Relaxed crystal structures

K2AuAs (Cmcm), relaxed in HSE06:
{"group": "Cmcm", "cell": {"a": 10.04, "b": 7.593, "c": 6.357}, "sites": [["K", "8g", 0.1726, 0.3497, 0.25], ["Au", "4a", 0, 0, 0], ["As", "4c", 0, 0.7457, 0.25]]}

K2AuSb (Cmcm), relaxed in HSE06:
{"group": "Cmcm", "cell": {"a": 10.574, "b": 7.898, "c": 6.634}, "sites": [["K", "8g", 0.1703, 0.3351, 0.25], ["Au", "4a", 0, 0, 0], ["Sb", "4c", 0, 0.737, 0.25]]}

Ba2PtSn (Cmcm), relaxed in HSE06:
{"group": "Cmcm", "cell": {"a": 10.709, "b": 7.341, "c": 6.932}, "sites": [["Ba", "8g", 0.1626, 0.2799, 0.25], ["Pt", "4a", 0, 0, 0], ["Sn", "4c", 0, 0.7182, 0.25]]}

K2PtTe (Cmcm), relaxed in HSE06:
{"group": "Cmcm", "cell": {"a": 10.427, "b": 7.122, "c": 7.266}, "sites": [["K", "8g", 0.1688, 0.3037, 0.25], ["Pt", "4a", 0, 0, 0], ["Te", "4c", 0, 0.7443, 0.25]]}

BaPtTe2 (Cmcm), relaxed in HSE06:
{"group": "Cmcm", "cell": {"a": 7.676, "b": 11.765, "c": 6.131}, "sites": [["Te", "8g", 0.2663, 0.3991, 0.25], ["Pt", "4a", 0, 0, 0], ["Ba", "4c", 0, 0.6446, 0.25]]}

K2AuBi (Cmcm), relaxed in HSE06:
{"group": "Cmcm", "cell": {"a": 10.78, "b": 7.953, "c": 6.768}, "sites": [["K", "8g", 0.1703, 0.3244, 0.25], ["Au", "4a", 0, 0, 0], ["Bi", "4c", 0, 0.7285, 0.25]]}

Rb2PdTe (Cmcm), relaxed in HSE06:
{"group": "Cmcm", "cell": {"a": 10.779, "b": 7.845, "c": 6.74}, "sites": [["Rb", "8g", 0.1681, 0.3257, 0.25], ["Pd", "4a", 0, 0, 0], ["Te", "4c", 0, 0.7446, 0.25]]}

CsAuTe2 (Cmcm), relaxed in HSE06:
{"group": "Cmcm", "cell": {"a": 8.5, "b": 12.931, "c": 7.619}, "sites": [["Te", "8g", 0.2904, 0.461, 0.25], ["Au", "4a", 0, 0, 0], ["Cs", "4c", 0, 0.6935, 0.25]]}
